Relaxed structures: Fm-3m ThP(100) on Imm2 Cu2SnTe3(010)

6 cells of ThP(100) on 4 of Cu2SnTe3(010), with [001] along [001]; the film is strained by +3.1% and −0.9% in the plane and −0.1% along its normal. The learned potential PET-MAD placed the film on the substrate, for up to three pairs of terminations. DFT then relaxed up to 6 Å on each side of the interface, with the rest of the substrate held and the rest of the film rigid, and the same atoms of each slab alone.

The interface (16 Cu, 24 P, 8 Sn, 24 Te and 24 Th atoms), relaxed in r2SCAN+rVV10:
96
Lattice="0 6.0386 0 -17.3975 0 0 0 0 35.84" pbc="T T F"
Te -15.233 4.525 6.558
Te -10.884 4.525 6.558
Te -6.535 4.525 6.558
Te -2.185 4.525 6.558
Cu -13.058 5.583 7.266
Cu -8.708 5.583 7.266
Cu -4.359 5.583 7.266
Cu -0.009 5.583 7.266
Te -13.055 1.366 9.006
Te -8.706 1.366 9.006
Te -4.356 1.366 9.006
Te -0.007 1.366 9.006
Sn -15.23 3.203 8.961
Sn -10.881 3.203 8.961
Sn -6.532 3.203 8.961
Sn -2.182 3.203 8.961
Cu -13.048 0.004 11.193
Cu -8.698 0.004 11.193
Cu -4.349 0.004 11.193
Cu 0 0.004 11.193
Te -15.223 4.703 11.312
Te -10.873 4.703 11.312
Te -6.524 4.703 11.312
Te -2.175 4.703 11.312
Te -13.019 1.771 12.994
Te -4.388 1.771 12.994
Te -0.005 1.669 13.091
Cu -15.234 2.977 13.178
Cu -2.174 2.978 13.178
Te -8.704 1.559 13.298
Cu -10.806 3.042 13.316
Cu -6.601 3.041 13.314
Sn -13.051 0.176 15.241
Sn -4.358 0.177 15.243
Sn -0.007 0.072 15.363
Te -15.202 4.331 15.366
Te -2.209 4.33 15.367
Te -11.073 4.31 15.608
Te -6.337 4.309 15.607
Sn -8.705 0.13 15.822
Cu -15.159 2.658 17.226
Cu -2.256 2.656 17.227
Te -8.707 2.698 17.502
Te -0.008 1.627 17.74
Te -12.963 1.555 17.766
Te -4.454 1.557 17.768
Cu -11.112 3.332 18.25
Cu -6.304 3.336 18.25
Th -11.637 0.245 20.443
Th -5.784 0.246 20.443
P -8.711 0.22 20.547
Th -14.527 3.121 20.485
Th -2.895 3.121 20.486
P -11.615 3.329 20.489
Th -8.71 3.273 20.502
P -5.806 3.329 20.49
P -14.552 0.066 20.585
P -2.869 0.066 20.585
Th -0.012 0.102 20.59
P -0.012 3.19 20.571
P -11.606 0.199 23.329
P -5.816 0.199 23.329
P -14.512 3.181 23.35
P -0.013 0.14 23.419
Th -11.61 3.224 23.429
P -8.711 3.234 23.395
Th -5.812 3.224 23.43
P -2.91 3.181 23.35
Th -14.502 0.159 23.465
Th -8.711 0.215 23.454
Th -2.92 0.158 23.465
Th -0.013 3.16 23.469
P -14.511 0.18 26.33
Th -11.61 0.183 26.32
P -8.712 0.18 26.33
Th -5.811 0.183 26.32
P -2.913 0.18 26.33
Th -0.011 0.183 26.32
Th -14.509 3.203 26.32
P -11.612 3.199 26.33
Th -8.71 3.203 26.32
P -5.813 3.199 26.33
Th -2.911 3.203 26.32
P -0.013 3.199 26.33
Th -14.509 0.175 29.091
Th -8.71 0.175 29.091
Th -2.911 0.175 29.091
Th -11.61 3.194 29.091
Th -5.811 3.194 29.091
Th -0.011 3.194 29.091
P -11.608 0.176 29.306
P -5.809 0.176 29.306
P -0.01 0.176 29.306
P -14.508 3.196 29.306
P -8.709 3.196 29.306
P -2.91 3.196 29.306

The strained slab of Fm-3m ThP(100) alone (24 P and 24 Th atoms), relaxed in r2SCAN+rVV10:
48
Lattice="0 6.0386 0 -17.3975 0 0 0 0 22.4" pbc="T T F"
P -14.508 0.185 6.751
P -8.709 0.185 6.75
P -2.91 0.185 6.75
P -11.608 3.204 6.75
P -5.809 3.204 6.75
P -0.01 3.204 6.75
Th -11.609 0.185 6.969
Th -5.81 0.184 6.969
Th -0.011 0.185 6.969
Th -14.508 3.204 6.969
Th -8.709 3.204 6.969
Th -2.91 3.204 6.969
P -11.61 0.188 9.747
P -5.811 0.188 9.747
P -0.011 0.188 9.747
P -14.509 3.207 9.747
P -8.71 3.207 9.747
P -2.911 3.207 9.747
Th -14.509 0.187 9.757
Th -8.71 0.187 9.757
Th -2.911 0.187 9.757
Th -11.61 3.207 9.756
Th -5.811 3.207 9.757
Th -0.011 3.207 9.757
Th -11.609 0.191 12.646
Th -5.81 0.191 12.646
Th -0.011 0.191 12.646
Th -14.509 3.21 12.646
Th -8.709 3.21 12.646
Th -2.91 3.21 12.646
P -14.511 0.188 12.656
P -8.712 0.188 12.656
P -2.912 0.188 12.656
P -11.611 3.207 12.656
P -5.812 3.207 12.656
P -0.013 3.207 12.656
Th -14.509 0.183 15.417
Th -8.71 0.183 15.417
Th -2.91 0.183 15.417
Th -11.609 3.202 15.417
Th -5.81 3.202 15.417
Th -0.011 3.202 15.417
P -11.608 0.184 15.632
P -5.809 0.184 15.632
P -0.01 0.184 15.632
P -14.508 3.203 15.632
P -8.708 3.203 15.632
P -2.909 3.203 15.632
